Relaxed point defects in HgMgTe2 (I-42d)

Each is one defect in a periodic cell, named by the atoms that it adds and removes. Nearby atoms may have rearranged, and its site needn't be the most stable one. Unless it was free, the lattice is the bulk crystal's, which may come from another functional.

One Hg vacancy (Hg15Mg16Te32), relaxed in r2SCAN:
63
Lattice="-13.0049 0 0 -13.0049 -13.0049 0 6.5025 6.5025 13.0892" pbc="T T T"
Hg -12.678 -6.468 0.005
Hg -6.334 -0.044 0.006
Mg -3.23 -3.188 0.063
Mg -9.699 -3.097 0.156
Te -24.289 -12.003 0.976
Te -14.644 -8.052 1.516
Te -1.601 -1.472 1.458
Te -8.29 -8.206 1.606
Te -17.842 -4.942 1.574
Te -17.781 -11.343 1.656
Te -11.336 -4.753 1.733
Te -7.928 -1.67 1.716
Mg -9.736 -0.11 3.105
Hg -19.558 -9.799 3.224
Mg -16.267 -6.522 3.23
Hg -13.358 -3.155 3.225
Mg -3.232 -0.106 3.194
Mg -9.78 -6.49 3.255
Hg -6.356 -3.38 3.365
Hg -13.486 -9.419 3.6
Te -11.42 -1.596 4.792
Te -8.215 1.545 4.833
Te -17.913 -8.107 4.855
Te -11.392 -8.107 4.923
Te -14.677 -4.977 4.94
Te -8.108 -4.971 4.924
Te -4.826 -1.607 4.954
Te -1.693 1.518 4.963
Hg -9.756 -3.184 6.434
Mg -12.91 0.002 6.521
Mg -6.531 -0.011 6.478
Hg -16.321 -9.705 6.564
Mg -19.465 -6.532 6.569
Mg -13.031 -6.526 6.588
Hg -16.301 -3.336 6.632
Hg -9.724 3.217 6.577
Te -11.403 -4.845 8.089
Te -14.576 -1.59 8.125
Te -8.107 -1.604 8.15
Te -14.671 -8.112 8.248
Te -8.179 -8.03 8.185
Te -4.941 1.593 8.177
Te 1.591 1.627 8.222
Te -17.933 -4.932 8.287
Mg -6.903 2.978 9.501
Mg -12.895 -3.149 9.705
Mg -6.655 -3.313 9.833
Hg -3.224 -0.06 9.846
Mg -0.038 3.249 9.829
Hg -9.707 0.011 9.879
Hg -16.183 -6.446 10.042
Hg -9.791 -6.21 9.972
Te -14.348 -4.786 11.398
Te -4.856 -1.77 11.403
Te 1.678 4.802 11.382
Te -11.391 -1.611 11.477
Te -1.744 1.742 11.477
Te -8.012 -4.925 11.607
Te -8.073 1.642 11.564
Te -4.807 5.488 12.127
Mg -16.178 -3.434 12.948
Mg -9.715 -3.285 13
Hg -0.141 -0.007 13.083
